Relaxed surfaces of SbTe3 (P-3m1)

Miller indices refer to the conventional cell with roughly a = 8.6 Å, c = 5.8 Å. A slab's termination, or an adsorbate's site, needn't be the most stable one. Unless it was free, the lattice is the bulk crystal's, which may come from another functional.

A (01-12) slab (15 Sb and 45 Te atoms), relaxed in r2SCAN+rVV10 with the first 18 atoms held:
60
Lattice="8.2729 0 0 0 15.7248 0 0 0 29.0343" pbc="T T F"
Te 2.056 11.058 12.769
Te 6.217 11.058 12.769
Sb 2.068 5.932 13.042
Sb 6.205 5.932 13.042
Te 2.08 0.806 13.314
Te 6.193 0.806 13.314
Te 0 7.781 14.234
Te 4.136 7.774 14.253
Te 0 2.667 14.517
Sb 4.136 2.667 14.517
Te 0 13.279 14.801
Te 4.136 13.285 14.781
Te 2.08 4.529 15.72
Te 6.193 4.529 15.72
Sb 2.068 15.128 15.993
Sb 6.205 15.128 15.993
Te 2.056 10.002 16.265
Te 6.217 10.002 16.265
Te 6.21 13.817 7.443
Te 2.022 13.896 7.454
Sb 2.063 3.279 7.988
Sb 4.117 15.503 8.714
Te 8.242 10.355 8.832
Te 4.249 4.705 8.866
Te 8.172 4.823 8.878
Te 4.118 10.399 8.852
Te 8.152 15.537 8.937
Sb 2.038 12.222 9.968
Sb 6.186 12.193 9.981
Te 2.046 1.573 10.23
Te 2.082 7.322 10.437
Te 6.133 1.596 10.492
Te 6.195 7.316 10.487
Te 4.099 14.098 11.156
Te 8.254 14.042 11.355
Te 0.009 4.077 11.609
Sb 0.005 9.202 11.579
Te 4.091 9.206 11.631
Te 4.135 4.01 11.744
Te 4.135 1.325 17.29
Te 0.009 1.258 17.426
Te 4.091 11.853 17.403
Sb 0.005 11.858 17.455
Te 8.254 7.018 17.679
Te 4.099 6.962 17.878
Te 6.133 3.739 18.542
Te 6.195 13.744 18.548
Te 2.082 13.738 18.597
Te 2.046 3.762 18.804
Sb 2.038 8.838 19.066
Sb 6.186 8.866 19.054
Te 8.152 5.523 20.097
Te 8.172 0.512 20.157
Te 4.249 0.63 20.168
Te 4.118 10.66 20.182
Te 8.242 10.705 20.202
Sb 4.117 5.557 20.32
Sb 2.063 2.056 21.047
Te 2.022 7.164 21.581
Te 6.21 7.243 21.591

A (0001) slab (6 Sb and 18 Te atoms), relaxed in r2SCAN+rVV10:
24
Lattice="8.2729 0 0 -4.1364 7.1645 0 0 0 24.4825" pbc="T T F"
Te 2.081 1.202 7.124
Te 6.192 1.202 7.124
Te 0 4.776 7.112
Te 4.136 4.761 7.124
Sb -2.065 3.584 8.933
Sb 2.065 3.584 8.933
Sb 0 7.161 8.933
Te 0 0 8.968
Te 0 2.393 10.79
Te 4.136 2.388 10.751
Te -2.064 5.968 10.79
Te 2.064 5.968 10.79
Te 2.073 1.197 13.692
Te 6.2 1.197 13.692
Te 0 4.776 13.731
Te 4.136 4.771 13.692
Te 0 0 15.514
Sb 4.136 0.004 15.55
Sb 2.071 3.58 15.55
Sb 6.202 3.58 15.55
Te 0 2.403 17.358
Te 4.136 2.388 17.37
Te -2.055 5.963 17.358
Te 2.055 5.963 17.358
